Computed properties of PbIBr2 (C2/m)

PbIBr2 was built from GeIBr2 (C2/m; itself a constructed crystal) by replacing Ge by Pb.

How was it computed?
The geometry is from HSE06+D3 (VASP, 500 eV cutoff) under symmetry constraints. Values from r2SCAN+D3(BJ) (VASP) follow a separate relaxation.

Computing times, on virtual CPUs of a shared Intel Xeon server
Method | k-points | One run
HSE06+D3 (VASP) | 3×3×2 | not given
r2SCAN+D3(BJ) (VASP) | 4×4×3 | not given
GLLB-SC (GPAW) | 4×4×3 | 2.2 min on 2 CPUs
TASK (GPAW) | 4×4×3 | 5.5 min on 2 CPUs
CAM-B3LYP (VASP) | 2×2×2 | not given
One run is the wall time to compute the 8-atom cell from scratch, at fixed geometry with those k-points, plus any analysis of its bands, orbitals and charges, which differs between methods. Semilocal runs correct the energies, forces and stresses of HSE06+D3 (VASP) for a coarse k-mesh, and a single run's time leaves them out.

A machine-learned potential finds that this structure, once disturbed, distorts and gains at least 253 meV per atom. Spin-orbit coupling is left out of the properties listed below, though the crystal holds I and Pb. The formation energy's elemental references include the Br2 molecule and the I2 molecule. HSE06+D3 (VASP): In tests on layered crystals, this functional mostly had a layer's own lattice within 1%, but put the layers 2 to 3% too far apart. The HSE06+D3 k-mesh is coarse, which can put its gap about 0.05 eV off.

Where are the atoms?
The crystal is monoclinic (C2/m). Its primitive cell in POSCAR format:
PbIBr2
1.0
3.7143 -6.2298 -0.0775
3.7143 6.2298 -0.0775
-2.9008 0 8.4184
Pb Br I
2 4 2
Direct
0.046 0.046 0.1767
0.954 0.954 0.8233
0.0912 0.4212 0.2886
0.9088 0.5788 0.7114
0.5788 0.9088 0.7114
0.4212 0.0912 0.2886
0.2721 0.2721 0.733
0.7279 0.7279 0.267

What does the calculation predict?
Band gap (eV): HSE06+D3 gives 1.62, r2SCAN+D3(BJ) gives 0.83
Formation energy (eV/atom): r2SCAN+D3(BJ) gives −0.638
Volume per atom (Å³): HSE06+D3 gives 48.35, r2SCAN+D3(BJ) gives 44.14
Harmonic-mean electron mass (m_e): HSE06+D3 gives 0.887, r2SCAN+D3(BJ) gives 1.012

In HSE06+D3 the gap is indirect; the conduction edge is mainly Br p, Pb s and I p. CAM-B3LYP typically makes a semiconductor's gap 2.5 eV too wide. The hybrid CAM-B3LYP in the program VASP disagrees on the band gap, giving 3.95 eV. Rev-vdW-DF2 in the program VASP disagrees on the band gap, giving 0.32 eV. The machine-learned potential MACE-MPA-0+D3(BJ) has no result, as its cell changes shape by over a third as it relaxes.